Relaxed crystal structures

Ti2GaO (P63/mmc), relaxed in r2SCAN:
{"group": "P6_3/mmc", "cell": {"a": 2.908, "c": 13.891}, "sites": [["Ti", "4f", "1/3", "2/3", 0.5947], ["Ga", "2c", "1/3", "2/3", 0.25], ["O", "2a", 0, 0, 0]]}

Ti2GaO (P63/mmc), relaxed in PBEsol:
{"group": "P6_3/mmc", "cell": {"a": 2.917, "c": 13.579}, "sites": [["Ti", "4f", "1/3", "2/3", 0.5924], ["Ga", "2c", "1/3", "2/3", 0.25], ["O", "2a", 0, 0, 0]]}
